Relaxed surfaces of CoGeCd (P4/nmm)

Miller indices refer to the conventional cell with roughly a = 4.0 Å, c = 6.0 Å. A slab's termination, or an adsorbate's site, needn't be the most stable one. Unless it was free, the lattice is the bulk crystal's, which may come from another functional.

A (001) slab (4 Cd, 4 Co and 4 Ge atoms, net moment 2.7 μB), relaxed in r2SCAN:
12
Lattice="4.0255 0 0 0 4.0255 0 0 0 24.225" pbc="T T F"
Cd 3.019 3.019 7.31
Ge 1.006 1.006 7.864
Co 3.019 1.006 9.138
Co 1.006 3.019 9.138
Ge 3.019 3.019 10.442
Cd 1.006 1.006 11.073
Cd 3.019 3.019 13.152
Ge 1.006 1.006 13.783
Co 3.019 1.006 15.087
Co 1.006 3.019 15.087
Ge 3.019 3.019 16.361
Cd 1.006 1.006 16.915

A (001) slab with C added as an adsorbate (1 C, 16 Cd, 16 Co and 16 Ge atoms, net moment 9.6 μB), relaxed in r2SCAN with the first 24 atoms held:
49
Lattice="8.0511 0 0 0 8.0511 0 0 0 24.225" pbc="T T F"
Cd 3.019 3.019 6.06
Cd 7.045 3.019 6.06
Cd 3.019 7.045 6.06
Cd 7.045 7.045 6.06
Ge 1.006 1.006 6.614
Ge 5.032 1.006 6.614
Ge 1.006 5.032 6.614
Ge 5.032 5.032 6.614
Co 3.019 1.006 7.888
Co 7.045 1.006 7.888
Co 1.006 3.019 7.888
Co 5.032 3.019 7.888
Co 3.019 5.032 7.888
Co 7.045 5.032 7.888
Co 1.006 7.045 7.888
Co 5.032 7.045 7.888
Ge 3.019 3.019 9.192
Ge 7.045 3.019 9.192
Ge 3.019 7.045 9.192
Ge 7.045 7.045 9.192
Cd 1.006 1.006 9.823
Cd 5.032 1.006 9.823
Cd 1.006 5.032 9.823
Cd 5.032 5.032 9.823
Cd 3.032 3.019 11.888
Cd 7.032 3.019 11.888
Cd 3.056 7.045 11.9
Cd 7.008 7.045 11.9
Ge 1.006 1.06 12.542
Ge 1.006 4.978 12.542
Ge 5.032 0.98 12.558
Ge 5.032 5.058 12.558
Co 1.006 7.045 13.67
Co 3.026 1.034 13.829
Co 7.037 1.034 13.829
Co 5.032 3.019 13.795
Co 3.026 5.004 13.829
Co 7.037 5.004 13.829
Co 1.006 3.019 13.882
Co 5.032 7.045 14.034
Ge 3.048 3.019 15.112
Ge 7.016 3.019 15.112
Ge 2.864 7.045 15.055
Ge 7.2 7.045 15.055
Cd 5.032 1.036 15.665
Cd 5.032 5.002 15.665
Cd 1.006 1.234 15.908
Cd 1.006 4.805 15.908
C 1.006 7.045 15.96

A (001) slab with CH3 added as an adsorbate (1 C, 16 Cd, 16 Co, 16 Ge and 3 H atoms, net moment 10.3 μB), relaxed in r2SCAN with the first 24 atoms held:
52
Lattice="8.0511 0 0 0 8.0511 0 0 0 24.225" pbc="T T F"
Cd 3.019 3.019 6.06
Cd 7.045 3.019 6.06
Cd 3.019 7.045 6.06
Cd 7.045 7.045 6.06
Ge 1.006 1.006 6.614
Ge 5.032 1.006 6.614
Ge 1.006 5.032 6.614
Ge 5.032 5.032 6.614
Co 3.019 1.006 7.888
Co 7.045 1.006 7.888
Co 1.006 3.019 7.888
Co 5.032 3.019 7.888
Co 3.019 5.032 7.888
Co 7.045 5.032 7.888
Co 1.006 7.045 7.888
Co 5.032 7.045 7.888
Ge 3.019 3.019 9.192
Ge 7.045 3.019 9.192
Ge 3.019 7.045 9.192
Ge 7.045 7.045 9.192
Cd 1.006 1.006 9.823
Cd 5.032 1.006 9.823
Cd 1.006 5.032 9.823
Cd 5.032 5.032 9.823
Cd 3.004 3.013 11.898
Cd 7.049 3.013 11.899
Cd 3.004 7.057 11.898
Cd 7.049 7.058 11.899
Ge 5.026 1.009 12.533
Ge 1.001 5.036 12.533
Ge 5.026 5.036 12.522
Ge 1.001 1.009 12.551
Co 2.988 1.009 13.85
Co 1.001 2.997 13.85
Co 5.026 3.021 13.814
Co 3.012 5.036 13.816
Co 7.04 5.036 13.815
Co 5.025 7.05 13.816
Co 7.065 1.009 13.851
Co 1.001 7.074 13.851
Ge 3.012 3.021 15.074
Ge 7.039 3.022 15.075
Ge 7.04 7.049 15.076
Ge 3.01 7.051 15.076
Cd 5.024 1.009 15.616
Cd 1.001 5.036 15.616
Cd 5.025 5.036 15.619
Cd 0.986 1.018 15.954
C 1.059 0.975 18.129
H 0.735 -0.001 18.49
H 2.08 1.155 18.466
H 0.408 1.741 18.547
